Relaxed point defects in KO4H8F (P21/c)

Each is one defect in a periodic cell, named by the atoms that it adds and removes. Nearby atoms may have rearranged, and its site needn't be the most stable one. Unless it was free, the lattice is the bulk crystal's, which may come from another functional.

One K vacancy (F8H64K7O32, net moment 1 μB), relaxed in r2SCAN+rVV10:
111
Lattice="-6.6211 0 -6.5566 6.7582 0 -6.5331 0.1371 -13.0907 -13.0897" pbc="T T T"
H -0.162 -10.917 -23.152
O -1.365 -11.783 -22.69
H 2.016 -12.593 -22.297
H -1.614 -11.628 -21.751
O 1.976 -11.797 -21.723
H 2.827 -11.716 -21.236
H -3.718 -11.823 -20.538
H -4.7 -12.98 -20.376
F 4.081 -11.368 -20.157
F -2.05 -11.318 -20.155
H 0.996 -11.415 -20.148
H -0.42 -11.075 -19.668
K 1.257 -8.3 -19.641
H -1.925 -12.904 -19.36
H 4.499 -12.872 -19.425
O 0.519 -10.979 -19.418
H -2.653 -10.78 -18.578
H 3.713 -10.797 -18.648
H -1.6 -7.634 -18.208
O -3.011 -10.566 -17.699
O 3.475 -10.507 -17.734
H 3.943 -9.673 -17.559
H -2.613 -9.717 -17.433
O 2.118 -7.31 -17.239
O -6.081 -10.427 -16.959
H 3.014 -7.631 -17.032
H 2.115 -6.374 -16.949
H 0.674 -4.375 -16.879
K 1.061 -11.453 -16.709
H 4.509 -11.445 -16.682
F -2.184 -8.209 -16.659
F 4.63 -8.233 -16.661
H -0.805 -4.801 -16.664
H -2.109 -11.656 -16.569
H -5.378 -10.779 -16.318
H 0.943 -8.269 -16.306
H -0.546 -8.67 -16.112
O -1.504 -12.131 -15.961
H -1.962 -6.642 -15.993
O 0.358 -8.892 -15.826
O -1.972 -5.71 -15.699
H -1.785 -11.853 -15.069
H -2.759 -8.659 -15.117
H 3.976 -8.68 -15.124
H 1.754 -5.518 -14.765
O 2.008 -12.105 -14.234
O -3.055 -8.851 -14.206
O 3.697 -8.898 -14.215
H -2.851 -9.804 -14.055
H 4.056 -9.794 -14.04
O 1.532 -5.808 -13.863
O -0.303 -2.183 -13.91
H 0.582 -1.958 -13.565
H -4.622 -5.249 -13.369
H -0.926 -1.601 -13.421
H 2.095 -5.236 -13.302
K -1.03 -4.802 -13.266
K 1.194 -8.544 -13.194
H -1.929 -7.941 -13.203
H 4.712 -7.861 -13.146
O -1.273 -7.498 -12.618
O 5.326 -7.391 -12.544
H 2.681 -3.133 -12.502
O -3.576 -4.265 -12.304
O 3.058 -4.02 -12.322
H -1.584 -7.692 -11.718
H -3.877 -4.422 -11.389
H 2.75 -4.276 -11.431
H 1.808 -0.916 -11.309
O 1.937 -7.473 -10.681
O 6.392 -4.223 -10.652
O -0.329 -4.103 -10.681
H 2.847 -7.788 -10.48
H 1.96 -6.513 -10.467
H 0.572 -4.337 -10.394
O 1.558 -0.846 -10.371
H -0.913 -4.671 -10.136
K -1.141 -1.507 -10.04
F 2.181 -4.936 -9.929
H 2.111 -1.521 -9.911
H 0.893 -8.222 -9.795
F -4.457 -4.803 -9.782
H -0.682 -8.556 -9.609
H -2.009 -6.575 -9.463
H 3.763 -5.392 -9.407
H -2.92 -5.328 -9.357
O 0.22 -8.715 -9.206
O -2.017 -5.653 -9.151
H 2.694 -3.455 -9.188
H -3.979 -3.236 -9.134
O 3.086 -2.593 -8.955
O -3.622 -2.345 -8.949
H 1.639 -5.453 -8.305
H 2.758 -2.368 -8.051
H -3.959 -2.091 -8.067
O -0.333 -2.169 -7.484
O 1.368 -5.711 -7.407
H 0.576 -2.028 -7.156
H -0.909 -1.623 -6.909
K -1.137 -4.717 -6.704
F 2.211 -1.937 -6.57
F -4.549 -1.558 -6.492
H 3.614 -1.122 -6.186
H -3 -1.033 -6.136
H 2.702 -3.371 -5.989
O 4.468 -0.684 -5.97
O -2.093 -0.723 -5.922
H 1.608 -1.29 -5.071
O 1.319 -0.987 -4.188
H 1.936 -1.416 -3.563
K -1.246 -1.685 -3.438
